Relaxed structures from a DFT study of these cases:
- a 2-atom Cu cluster on α-cristobalite SiO2(101) with 4.9 NH2 per nm²
- a single Cu adatom on α-cristobalite SiO2(101) with 4.9 NH2 per nm²
- a 3-atom Cu cluster on α-cristobalite SiO2(101) with 4.9 NH2 per nm²
- a 4-atom Cu cluster on α-cristobalite SiO2(101) with 4.9 NH2 per nm²
- a 5-atom Cu cluster on α-cristobalite SiO2(101) with 4.9 NH2 per nm²
- a 6-atom Cu cluster on α-cristobalite SiO2(101) with 4.9 NH2 per nm²

They can include metastable forms and reference structures, such as a clean host or a free molecule. Learned potentials proposed many of the starting structures, and made any amorphous part.

A slab (Cu3H24N8O56Si32, net moment 1 μB), relaxed in r2SCAN+rVV10 with the first 40 atoms held:
123
Lattice="12.8567 0 0 -2.0524 12.6918 0 0 0 27.6" pbc="T T F"
H 7.08 2.814 2
H 3.353 5.987 2
H -0.375 9.16 2
H 8.755 12.333 2
H 1.73 0.184 2.474
H 10.859 3.357 2.474
H 7.132 6.53 2.474
H 3.405 9.703 2.474
O 5.86 1.102 3.332
O 2.133 4.275 3.332
O 11.262 7.448 3.332
O 7.535 10.621 3.332
Si 6.589 2.542 3.355
Si 2.862 5.715 3.355
Si -0.866 8.888 3.355
Si 8.264 12.061 3.355
Si 2.254 0.294 3.843
O 9.267 0.518 3.774
Si 11.383 3.467 3.843
O 5.539 3.691 3.774
Si 7.656 6.64 3.843
O 1.812 6.864 3.774
Si 3.929 9.813 3.843
O 10.941 10.037 3.774
O 0 2.816 3.898
O 9.129 5.989 3.898
O 5.402 9.162 3.898
O 1.675 12.335 3.898
Si 5.232 0.017 4.345
O 2.383 1.84 4.29
Si 1.505 3.19 4.345
O 11.512 5.013 4.29
Si 10.634 6.363 4.345
O 7.785 8.186 4.29
Si 6.907 9.536 4.345
O 4.058 11.359 4.29
O 7.806 2.578 4.414
O 4.078 5.75 4.414
O 0.351 8.923 4.414
O 9.48 12.096 4.414
Si 5.379 4.894 4.849
Si 1.65 8.065 4.848
Si 10.775 11.235 4.848
Si 9.107 1.718 4.856
O 10.408 2.678 4.866
O 6.683 5.847 4.867
O 2.952 9.023 4.866
O -0.776 12.192 4.867
O 5.283 0.634 5.834
O 1.472 3.831 5.841
O 10.651 7.045 5.798
O 6.943 10.176 5.823
O 5.191 4.318 6.346
O 1.467 7.471 6.339
O 10.562 10.633 6.332
O 8.952 1.141 6.359
Si 4.689 0.401 7.311
O 9.4 5.347 7.342
Si 10.082 6.808 7.279
Si 6.361 9.953 7.308
O 1.812 11.706 7.349
O 0.218 2.164 7.427
Si 0.966 3.592 7.356
O 5.595 8.532 7.357
O 3.68 1.616 7.649
O 9.01 7.95 7.654
O 5.343 11.157 7.654
Si 5.82 4.508 7.828
Si 2.09 7.67 7.823
Si -1.687 10.781 7.822
Si 9.524 1.312 7.868
O 7.297 3.866 7.907
O -0.062 4.747 7.858
O 3.542 6.992 7.933
O -0.211 10.128 7.896
O 10.994 0.661 8.031
O 2.234 9.236 8.202
O -1.546 12.334 8.247
O 9.649 2.869 8.287
O 5.925 6.056 8.261
O 11.343 6.926 8.282
Si 1.294 10.542 8.347
O 5.873 0.429 8.409
Si 12.528 1.021 8.436
O 2.229 3.638 8.366
Si 8.806 4.248 8.373
Si 5.048 7.415 8.401
O 7.578 10.001 8.375
Si 3.536 2.784 8.759
O 4.86 3.692 8.848
Si -0.261 6.05 8.798
Si 8.852 9.094 8.805
Si 5.15 12.277 8.818
O 8.506 0.55 8.87
O 1.059 6.965 8.856
O 10.192 10.01 8.86
N 8.999 4.883 9.946
N -0.034 1.546 10.025
N 5.234 8.028 9.974
N 1.439 11.062 9.974
H 8.771 5.863 10.092
H 5.032 9.013 10.116
N 3.302 2.089 10.348
H 0.07 2.523 10.284
N 8.611 8.358 10.322
N 4.912 11.573 10.342
H 0.775 11.754 10.295
H 2.455 1.519 10.387
N -0.67 5.611 10.447
H 11.373 4.989 10.461
H 7.638 8.171 10.551
H 4.093 1.534 10.668
H 8.655 4.337 10.724
H 4.821 7.486 10.736
H 1.493 10.318 10.658
H 3.964 11.453 10.67
H 12.5 1.011 10.817
H -0.982 6.449 10.938
H 9.092 8.742 11.121
H 5.566 11.71 11.093
Cu 2.757 3.657 11.439
Cu 0.949 4.999 11.359
Cu 3.003 5.865 12.075

A slab (Cu3H24N8O56Si32, net moment 1 μB), relaxed in r2SCAN+rVV10 with the first 40 atoms held:
123
Lattice="12.8567 0 0 -2.0524 12.6918 0 0 0 27.6" pbc="T T F"
H 7.08 2.814 2
H 3.353 5.987 2
H -0.375 9.16 2
H 8.755 12.333 2
H 1.73 0.184 2.474
H 10.859 3.357 2.474
H 7.132 6.53 2.474
H 3.405 9.703 2.474
O 5.86 1.102 3.332
O 2.133 4.275 3.332
O 11.262 7.448 3.332
O 7.535 10.621 3.332
Si 6.589 2.542 3.355
Si 2.862 5.715 3.355
Si -0.866 8.888 3.355
Si 8.264 12.061 3.355
Si 2.254 0.294 3.843
O 9.267 0.518 3.774
Si 11.383 3.467 3.843
O 5.539 3.691 3.774
Si 7.656 6.64 3.843
O 1.812 6.864 3.774
Si 3.929 9.813 3.843
O 10.941 10.037 3.774
O 0 2.816 3.898
O 9.129 5.989 3.898
O 5.402 9.162 3.898
O 1.675 12.335 3.898
Si 5.232 0.017 4.345
O 2.383 1.84 4.29
Si 1.505 3.19 4.345
O 11.512 5.013 4.29
Si 10.634 6.363 4.345
O 7.785 8.186 4.29
Si 6.907 9.536 4.345
O 4.058 11.359 4.29
O 7.806 2.578 4.414
O 4.078 5.75 4.414
O 0.351 8.923 4.414
O 9.48 12.096 4.414
Si 5.375 4.895 4.838
Si 1.649 8.064 4.85
Si 10.779 11.239 4.848
Si 9.106 1.719 4.855
O 10.408 2.675 4.866
O 6.68 5.847 4.867
O 2.954 9.019 4.865
O -0.773 12.192 4.866
O 5.209 0.644 5.843
O 1.545 3.839 5.813
O 10.678 6.992 5.834
O 6.956 10.153 5.836
O 5.155 4.296 6.316
O 1.449 7.48 6.34
O 10.574 10.665 6.341
O 8.936 1.14 6.356
Si 4.696 0.34 7.345
O 0.278 2.099 7.314
Si 0.983 3.554 7.291
O 9.405 5.247 7.306
Si 10.141 6.685 7.322
O 5.663 8.425 7.325
Si 6.387 9.873 7.316
O 1.907 11.594 7.354
O -0.077 4.695 7.684
O 5.332 11.029 7.695
O 7.303 3.771 7.782
Si 5.83 4.411 7.777
Si 2.05 7.588 7.837
O 9.08 7.83 7.75
Si -1.674 10.788 7.834
O 11.025 0.641 7.949
Si 9.537 1.259 7.857
O 3.633 1.451 7.864
O 3.544 6.97 7.875
O -0.203 10.127 7.895
O 5.954 5.963 8.234
O 2.233 3.622 8.315
Si 8.778 4.17 8.338
Si 5.055 7.301 8.318
O 2.176 9.13 8.318
O -1.535 12.327 8.32
O 5.947 0.388 8.364
Si 12.546 1.03 8.38
O 9.636 2.798 8.35
O 11.336 6.724 8.404
O 7.593 9.913 8.396
Si 1.305 10.492 8.378
Si 3.503 2.767 8.808
O 4.897 3.571 8.787
Si -0.229 5.836 8.842
O 1.094 6.77 8.836
Si 8.886 9.032 8.815
O 10.192 9.993 8.835
Si 5.178 12.199 8.815
O 8.565 0.427 8.852
N -0.086 1.704 9.933
N 8.817 4.838 9.908
H 8.304 5.702 10.041
N 5.128 7.843 9.981
N 1.446 11.09 9.975
H -0.294 2.693 10.065
H 4.774 8.789 10.129
H 0.913 11.924 10.188
H 6.093 7.836 10.319
N 8.546 8.347 10.35
N -0.445 5.121 10.362
N 4.924 11.518 10.354
N 3.156 2.443 10.486
H 2.209 2.075 10.609
H 3.956 11.401 10.63
H 12.442 1.183 10.734
H 8.611 4.215 10.677
H 11.467 5.094 10.723
H 9.277 7.757 10.731
H 1.309 10.412 10.714
H 3.818 1.855 10.982
Cu 4.077 6.464 10.98
H 0.225 5.359 11.097
H 8.266 9 11.07
H 5.485 11.831 11.13
Cu 3.264 4.338 11.221
Cu 2.205 6.1 12.314

A slab (Cu3H24N8O56Si32, net moment 1 μB), relaxed in PBEsol with the first 40 atoms held:
123
Lattice="12.8567 0 0 -2.0524 12.6918 0 0 0 27.6" pbc="T T F"
H 7.08 2.814 2
H 3.353 5.987 2
H -0.375 9.16 2
H 8.755 12.333 2
H 1.73 0.184 2.474
H 10.859 3.357 2.474
H 7.132 6.53 2.474
H 3.405 9.703 2.474
O 5.86 1.102 3.332
O 2.133 4.275 3.332
O 11.262 7.448 3.332
O 7.535 10.621 3.332
Si 6.589 2.542 3.355
Si 2.862 5.715 3.355
Si -0.866 8.888 3.355
Si 8.264 12.061 3.355
Si 2.254 0.294 3.843
O 9.267 0.518 3.774
Si 11.383 3.467 3.843
O 5.539 3.691 3.774
Si 7.656 6.64 3.843
O 1.812 6.864 3.774
Si 3.929 9.813 3.843
O 10.941 10.037 3.774
O 0 2.816 3.898
O 9.129 5.989 3.898
O 5.402 9.162 3.898
O 1.675 12.335 3.898
Si 5.232 0.017 4.345
O 2.383 1.84 4.29
Si 1.505 3.19 4.345
O 11.512 5.013 4.29
Si 10.634 6.363 4.345
O 7.785 8.186 4.29
Si 6.907 9.536 4.345
O 4.058 11.359 4.29
O 7.806 2.578 4.414
O 4.078 5.75 4.414
O 0.351 8.923 4.414
O 9.48 12.096 4.414
Si 1.652 8.067 4.847
Si 9.107 1.72 4.862
O 10.416 2.674 4.883
Si 5.381 4.89 4.871
O 6.687 5.849 4.881
O 2.959 9.022 4.883
Si 10.782 11.236 4.866
O -0.768 12.195 4.882
O 5.27 0.633 5.843
O 1.479 3.82 5.849
O 10.685 7 5.828
O 6.937 10.151 5.852
O 1.422 7.462 6.327
O 8.896 1.165 6.372
O 5.215 4.325 6.387
O 10.601 10.665 6.375
Si 4.698 0.367 7.333
O 9.383 5.276 7.343
Si 10.109 6.726 7.309
O 0.225 2.076 7.371
Si 0.959 3.523 7.356
O 5.66 8.416 7.363
Si 6.396 9.857 7.352
O 1.922 11.607 7.371
O 3.634 1.529 7.699
O 9.05 7.891 7.673
O 3.567 6.919 7.809
Si 2.098 7.582 7.794
O 5.336 11.013 7.777
Si 9.491 1.29 7.879
Si 5.793 4.446 7.907
O -0.124 4.629 7.869
Si -1.677 10.78 7.892
O 10.963 0.617 7.954
O 7.283 3.816 8.021
O -0.184 10.158 7.988
O 2.244 9.14 8.239
O 5.916 0.441 8.405
Si 12.475 1.001 8.426
O 9.641 2.828 8.389
O 2.205 3.59 8.387
Si 8.805 4.227 8.444
O 5.903 5.981 8.425
O 11.338 6.805 8.367
Si 5.022 7.348 8.415
O 7.597 9.909 8.442
Si 1.347 10.481 8.395
O -1.566 12.321 8.395
Si 3.479 2.684 8.844
Si -0.241 5.934 8.841
O 1.15 6.749 8.803
Si 5.136 12.22 8.844
O 8.502 0.49 8.889
O 4.82 3.603 8.901
Si 8.892 9.009 8.854
O 10.213 9.955 8.895
N -0.224 1.641 10.016
N 9.053 4.93 9.99
N 5.03 8.029 9.986
H 8.824 5.933 10.088
H 4.472 8.887 10.063
N 1.527 10.995 10.064
H 12.121 2.511 10.177
H 2.537 11.089 10.292
H 1.09 11.905 10.275
N 3.188 1.974 10.372
N 8.661 8.256 10.368
N 4.736 11.54 10.373
N -0.573 5.574 10.523
H 2.188 1.871 10.585
H 11.283 5.329 10.646
H 4.695 7.42 10.746
H 7.703 8.241 10.727
H 5.376 10.826 10.73
H 12.42 0.99 10.773
H 8.687 4.424 10.797
H 0.018 4.863 10.964
H 9.348 8.43 11.101
Cu 0.888 9.437 11.099
H 4.536 12.202 11.125
H 3.684 2.356 11.176
Cu 0.03 7.323 11.322
Cu 2.092 7.842 12.287

A slab (Cu3H24N8O56Si32, net moment 1 μB), relaxed in rev-vdW-DF2 with the first 40 atoms held:
123
Lattice="12.8567 0 0 -2.0524 12.6918 0 0 0 27.6" pbc="T T F"
H 7.08 2.814 2
H 3.353 5.987 2
H -0.375 9.16 2
H 8.755 12.333 2
H 1.73 0.184 2.474
H 10.859 3.357 2.474
H 7.132 6.53 2.474
H 3.405 9.703 2.474
O 5.86 1.102 3.332
O 2.133 4.275 3.332
O 11.262 7.448 3.332
O 7.535 10.621 3.332
Si 6.589 2.542 3.355
Si 2.862 5.715 3.355
Si -0.866 8.888 3.355
Si 8.264 12.061 3.355
Si 2.254 0.294 3.843
O 9.267 0.518 3.774
Si 11.383 3.467 3.843
O 5.539 3.691 3.774
Si 7.656 6.64 3.843
O 1.812 6.864 3.774
Si 3.929 9.813 3.843
O 10.941 10.037 3.774
O 0 2.816 3.898
O 9.129 5.989 3.898
O 5.402 9.162 3.898
O 1.675 12.335 3.898
Si 5.232 0.017 4.345
O 2.383 1.84 4.29
Si 1.505 3.19 4.345
O 11.512 5.013 4.29
Si 10.634 6.363 4.345
O 7.785 8.186 4.29
Si 6.907 9.536 4.345
O 4.058 11.359 4.29
O 7.806 2.578 4.414
O 4.078 5.75 4.414
O 0.351 8.923 4.414
O 9.48 12.096 4.414
Si 9.104 1.717 4.866
O 10.417 2.673 4.894
Si 5.379 4.888 4.874
O 6.689 5.849 4.891
Si 1.65 8.064 4.855
O 2.961 9.021 4.893
Si 10.78 11.234 4.87
O -0.766 12.194 4.892
O 5.269 0.648 5.843
O 1.493 3.828 5.849
O 10.68 7.007 5.831
O 6.942 10.164 5.85
O 1.417 7.449 6.335
O 8.881 1.133 6.366
O 5.197 4.298 6.38
O 10.581 10.646 6.373
Si 4.702 0.362 7.334
O 0.238 2.055 7.35
O 9.395 5.258 7.34
Si 10.107 6.721 7.316
O 5.672 8.4 7.338
Si 6.395 9.853 7.347
Si 0.961 3.513 7.351
O 1.948 11.584 7.35
O 3.619 1.504 7.726
O 9.035 7.871 7.703
O 3.581 6.887 7.798
Si 2.108 7.554 7.801
O 5.318 10.995 7.781
O 10.984 0.565 7.902
Si 9.509 1.248 7.863
Si 5.81 4.411 7.89
O -0.136 4.614 7.851
O -0.171 10.113 7.936
Si -1.664 10.752 7.88
O 7.297 3.761 7.971
O 2.26 9.114 8.258
O 5.923 0.439 8.411
Si 12.489 0.968 8.399
O 9.677 2.792 8.362
O 2.198 3.581 8.4
Si 8.815 4.18 8.418
O 5.943 5.955 8.393
O 11.341 6.798 8.377
Si 5.048 7.318 8.39
O 7.594 9.911 8.445
Si 1.353 10.458 8.368
O -1.527 12.298 8.381
Si -0.241 5.911 8.842
O 1.158 6.721 8.815
O 8.526 0.456 8.89
Si 3.48 2.679 8.86
O 4.832 3.588 8.901
Si 8.888 9.011 8.874
O 10.226 9.941 8.897
Si 5.139 12.207 8.853
N -0.257 1.61 9.995
N 9.023 4.856 9.986
N 5.06 7.989 9.969
N 1.461 10.993 10.039
H 8.774 5.845 10.111
H 4.476 8.823 10.077
H 12.059 2.461 10.16
H 1.002 11.896 10.22
H 2.454 11.105 10.313
N 3.213 1.995 10.408
N 8.661 8.293 10.406
N 4.746 11.531 10.387
N -0.559 5.521 10.522
H 2.228 1.883 10.661
H 11.315 5.24 10.66
H 4.788 7.355 10.729
H 12.413 0.95 10.752
H 8.67 4.317 10.777
H 7.714 8.274 10.784
H 5.386 10.821 10.751
H 0.064 4.829 10.951
H 9.368 8.439 11.125
Cu 0.787 9.446 11.148
H 4.536 12.193 11.136
H 3.74 2.372 11.193
Cu -0.04 7.309 11.39
Cu 2.074 7.844 12.312

A slab (Cu3H24N8O56Si32, net moment 1 μB), relaxed in PBEsol with the first 40 atoms held:
123
Lattice="12.8567 0 0 -2.0524 12.6918 0 0 0 27.6" pbc="T T F"
H 7.08 2.814 2
H 3.353 5.987 2
H -0.375 9.16 2
H 8.755 12.333 2
H 1.73 0.184 2.474
H 10.859 3.357 2.474
H 7.132 6.53 2.474
H 3.405 9.703 2.474
O 5.86 1.102 3.332
O 2.133 4.275 3.332
O 11.262 7.448 3.332
O 7.535 10.621 3.332
Si 6.589 2.542 3.355
Si 2.862 5.715 3.355
Si -0.866 8.888 3.355
Si 8.264 12.061 3.355
Si 2.254 0.294 3.843
O 9.267 0.518 3.774
Si 11.383 3.467 3.843
O 5.539 3.691 3.774
Si 7.656 6.64 3.843
O 1.812 6.864 3.774
Si 3.929 9.813 3.843
O 10.941 10.037 3.774
O 0 2.816 3.898
O 9.129 5.989 3.898
O 5.402 9.162 3.898
O 1.675 12.335 3.898
Si 5.232 0.017 4.345
O 2.383 1.84 4.29
Si 1.505 3.19 4.345
O 11.512 5.013 4.29
Si 10.634 6.363 4.345
O 7.785 8.186 4.29
Si 6.907 9.536 4.345
O 4.058 11.359 4.29
O 7.806 2.578 4.414
O 4.078 5.75 4.414
O 0.351 8.923 4.414
O 9.48 12.096 4.414
Si 9.11 1.717 4.871
O 10.415 2.677 4.882
Si 5.378 4.894 4.85
O 6.686 5.849 4.883
Si 1.651 8.063 4.862
O 2.96 9.021 4.882
Si 10.783 11.239 4.862
O -0.766 12.195 4.882
O 1.547 3.84 5.819
O 10.674 6.985 5.848
O 5.196 0.643 5.853
O 6.955 10.137 5.85
O 5.154 4.302 6.34
O 8.945 1.151 6.388
O 1.448 7.483 6.361
O 10.582 10.687 6.374
O 0.263 2.109 7.34
Si 0.972 3.569 7.3
O 9.383 5.256 7.342
Si 10.13 6.694 7.346
Si 6.371 9.88 7.336
Si 4.685 0.362 7.369
O 5.625 8.441 7.38
O 1.892 11.611 7.404
O -0.096 4.721 7.667
O 5.323 11.063 7.679
O 7.292 3.768 7.835
Si 5.82 4.427 7.813
O 9.07 7.854 7.76
Si 9.525 1.276 7.908
O 3.617 1.478 7.889
O 3.528 6.961 7.931
Si 2.035 7.596 7.872
Si -1.684 10.816 7.884
O 11.017 0.655 8.029
O -0.214 10.142 7.976
O 2.219 3.662 8.333
O 5.96 5.981 8.274
O 5.942 0.425 8.388
Si 12.542 1.066 8.446
O 9.628 2.815 8.418
Si 8.763 4.19 8.401
O 11.316 6.736 8.448
Si 5.037 7.31 8.389
O 2.175 9.141 8.357
O 7.571 9.934 8.432
Si 1.305 10.508 8.443
O -1.537 12.355 8.39
Si 3.482 2.794 8.845
O 4.884 3.594 8.837
Si 8.869 9.044 8.845
Si 5.161 12.203 8.836
O 8.553 0.435 8.907
Si -0.244 5.83 8.864
O 1.072 6.784 8.879
O 10.17 10.021 8.884
N -0.056 1.775 9.988
N 8.816 4.87 9.971
N 1.495 11.09 10.05
H -0.264 2.784 10.092
H 8.32 5.759 10.087
N 5.134 7.835 10.065
H 4.812 8.805 10.22
H 0.979 11.943 10.272
N -0.449 5.062 10.37
H 6.119 7.799 10.381
N 8.519 8.345 10.382
N 4.861 11.466 10.35
N 3.083 2.475 10.522
H 2.103 2.134 10.595
H 3.861 11.362 10.564
H 8.566 4.251 10.744
H 11.451 5.056 10.734
H 12.447 1.273 10.802
H 9.271 7.767 10.768
H 1.325 10.397 10.783
H 3.711 1.853 11.039
Cu 4.072 6.469 11.022
H 0.234 5.318 11.113
H 8.229 9.009 11.104
Cu 3.234 4.338 11.239
H 5.372 11.801 11.165
Cu 2.159 6.093 12.311

A slab (Cu3H24N8O56Si32, net moment 1 μB), relaxed in rev-vdW-DF2 with the first 40 atoms held:
123
Lattice="12.8567 0 0 -2.0524 12.6918 0 0 0 27.6" pbc="T T F"
H 7.08 2.814 2
H 3.353 5.987 2
H -0.375 9.16 2
H 8.755 12.333 2
H 1.73 0.184 2.474
H 10.859 3.357 2.474
H 7.132 6.53 2.474
H 3.405 9.703 2.474
O 5.86 1.102 3.332
O 2.133 4.275 3.332
O 11.262 7.448 3.332
O 7.535 10.621 3.332
Si 6.589 2.542 3.355
Si 2.862 5.715 3.355
Si -0.866 8.888 3.355
Si 8.264 12.061 3.355
Si 2.254 0.294 3.843
O 9.267 0.518 3.774
Si 11.383 3.467 3.843
O 5.539 3.691 3.774
Si 7.656 6.64 3.843
O 1.812 6.864 3.774
Si 3.929 9.813 3.843
O 10.941 10.037 3.774
O 0 2.816 3.898
O 9.129 5.989 3.898
O 5.402 9.162 3.898
O 1.675 12.335 3.898
Si 5.232 0.017 4.345
O 2.383 1.84 4.29
Si 1.505 3.19 4.345
O 11.512 5.013 4.29
Si 10.634 6.363 4.345
O 7.785 8.186 4.29
Si 6.907 9.536 4.345
O 4.058 11.359 4.29
O 7.806 2.578 4.414
O 4.078 5.75 4.414
O 0.351 8.923 4.414
O 9.48 12.096 4.414
Si 9.107 1.714 4.875
O 10.416 2.676 4.892
Si 5.377 4.891 4.856
O 6.688 5.848 4.893
Si 1.65 8.06 4.868
O 2.962 9.02 4.892
Si 10.78 11.236 4.867
O -0.765 12.193 4.893
O 1.547 3.844 5.824
O 10.674 6.998 5.846
O 6.956 10.158 5.847
O 5.208 0.65 5.854
O 5.145 4.283 6.342
O 8.929 1.125 6.382
O 1.439 7.465 6.364
O 10.565 10.656 6.368
O 0.276 2.092 7.339
Si 0.974 3.562 7.309
O 9.398 5.239 7.33
Si 10.127 6.692 7.342
O 5.652 8.419 7.347
Si 6.374 9.878 7.333
Si 4.685 0.35 7.364
O 1.905 11.588 7.382
O -0.106 4.703 7.692
O 5.302 11.038 7.704
O 7.308 3.73 7.807
Si 5.834 4.395 7.809
O 9.048 7.836 7.768
Si 9.542 1.241 7.892
O 3.602 1.46 7.877
O 3.547 6.923 7.906
Si 2.054 7.569 7.869
O -0.196 10.088 7.923
Si -1.668 10.774 7.868
O 11.032 0.6 7.98
O 5.985 5.954 8.271
O 5.934 0.417 8.403
Si 12.554 1.019 8.422
O 9.667 2.788 8.391
O 2.22 3.653 8.354
Si 8.782 4.155 8.378
O 11.319 6.748 8.443
Si 5.059 7.288 8.359
O 2.209 9.118 8.355
O 7.576 9.937 8.433
Si 1.314 10.477 8.418
O -1.501 12.319 8.364
Si 3.486 2.771 8.849
O 4.896 3.568 8.841
O 8.565 0.418 8.906
Si -0.249 5.833 8.877
O 1.09 6.763 8.887
Si 8.868 9.036 8.854
O 10.192 9.99 8.886
Si 5.16 12.198 8.852
N -0.085 1.701 9.985
N 8.815 4.82 9.961
N 5.132 7.83 10.034
N 1.452 11.07 10.029
H -0.311 2.697 10.116
H 8.286 5.685 10.096
H 4.781 8.788 10.178
H 0.909 11.907 10.246
N -0.476 5.093 10.396
H 6.111 7.824 10.365
N 8.518 8.344 10.395
N 4.887 11.488 10.387
N 3.127 2.432 10.533
H 2.167 2.065 10.641
H 3.903 11.381 10.646
H 8.6 4.183 10.728
H 11.423 5.075 10.749
H 12.43 1.168 10.785
H 9.257 7.754 10.785
H 1.303 10.377 10.765
H 3.789 1.822 11.024
H 0.194 5.339 11.143
Cu 4.098 6.455 11.083
H 8.234 9.01 11.117
H 5.437 11.812 11.179
Cu 3.27 4.309 11.33
Cu 2.18 6.098 12.411

A slab (Cu4H24N8O56Si32), relaxed in r2SCAN+rVV10 with the first 40 atoms held:
124
Lattice="12.8567 0 0 -2.0524 12.6918 0 0 0 27.6" pbc="T T F"
H 7.08 2.814 2
H 3.353 5.987 2
H -0.375 9.16 2
H 8.755 12.333 2
H 1.73 0.184 2.474
H 10.859 3.357 2.474
H 7.132 6.53 2.474
H 3.405 9.703 2.474
O 5.86 1.102 3.332
O 2.133 4.275 3.332
O 11.262 7.448 3.332
O 7.535 10.621 3.332
Si 6.589 2.542 3.355
Si 2.862 5.715 3.355
Si -0.866 8.888 3.355
Si 8.264 12.061 3.355
Si 2.254 0.294 3.843
O 9.267 0.518 3.774
Si 11.383 3.467 3.843
O 5.539 3.691 3.774
Si 7.656 6.64 3.843
O 1.812 6.864 3.774
Si 3.929 9.813 3.843
O 10.941 10.037 3.774
O 0 2.816 3.898
O 9.129 5.989 3.898
O 5.402 9.162 3.898
O 1.675 12.335 3.898
Si 5.232 0.017 4.345
O 2.383 1.84 4.29
Si 1.505 3.19 4.345
O 11.512 5.013 4.29
Si 10.634 6.363 4.345
O 7.785 8.186 4.29
Si 6.907 9.536 4.345
O 4.058 11.359 4.29
O 7.806 2.578 4.414
O 4.078 5.75 4.414
O 0.351 8.923 4.414
O 9.48 12.096 4.414
Si 5.374 4.894 4.848
Si 1.651 8.07 4.833
Si 10.778 11.238 4.847
Si 9.105 1.718 4.858
O 10.408 2.675 4.867
O 6.682 5.846 4.867
O 2.957 9.02 4.867
O -0.774 12.19 4.866
O 5.255 0.641 5.834
O 1.537 3.823 5.831
O 6.95 10.137 5.842
O 10.67 6.966 5.85
O 5.144 4.337 6.343
O 1.433 7.47 6.306
O 10.558 10.644 6.33
O 8.934 1.147 6.364
Si 4.67 0.357 7.311
O 0.266 2.051 7.279
Si 0.967 3.506 7.305
O 9.305 5.27 7.312
Si 10.083 6.685 7.326
Si 6.358 9.887 7.318
O 1.842 11.631 7.301
O 5.613 8.449 7.362
O 3.638 1.526 7.723
O -0.115 4.638 7.716
O 9.06 7.864 7.738
O 5.312 11.063 7.659
Si 5.739 4.449 7.842
Si 2.03 7.634 7.793
Si -1.689 10.787 7.822
Si 9.479 1.288 7.884
O 7.21 3.795 7.886
O 3.499 6.97 7.877
O -0.223 10.119 7.893
O 10.965 0.674 8.038
O 2.183 9.177 8.234
O 5.879 5.997 8.33
Si 1.286 10.523 8.35
O -1.556 12.334 8.264
O 5.877 0.376 8.387
Si 12.509 1.025 8.378
O 9.56 2.83 8.365
O 2.157 3.581 8.394
Si 8.703 4.202 8.376
O 11.263 6.681 8.442
Si 4.989 7.343 8.364
O 7.553 9.925 8.412
O 1.015 6.83 8.746
Si 3.448 2.7 8.827
O 4.764 3.647 8.837
Si -0.254 5.843 8.782
Si 8.86 9.057 8.816
O 10.169 10.011 8.831
Si 5.125 12.199 8.809
O 8.492 0.457 8.866
N -0.206 1.756 9.92
N 8.809 4.893 9.932
N 1.459 11.108 9.942
N 4.975 7.949 10.011
H 8.361 5.794 10.06
H 4.873 8.965 10.073
H 0.872 11.889 10.21
H 0.747 1.774 10.282
N 3.108 1.98 10.341
N 4.886 11.453 10.323
H -0.277 4.173 10.393
N -0.292 5.195 10.407
N 8.541 8.37 10.355
H 5.846 7.714 10.484
H 12.032 1.406 10.64
H 3.918 11.318 10.595
H 3.809 1.323 10.665
H 8.59 4.298 10.719
H 1.415 10.379 10.66
H 9.329 7.912 10.797
H 11.734 5.469 10.923
Cu 3.435 7.145 11.039
H 8.13 9.003 11.03
H 2.956 2.675 11.078
H 5.438 11.755 11.111
Cu 1.407 5.967 11.244
Cu 3.418 4.924 11.745
Cu 1.558 8.218 11.907
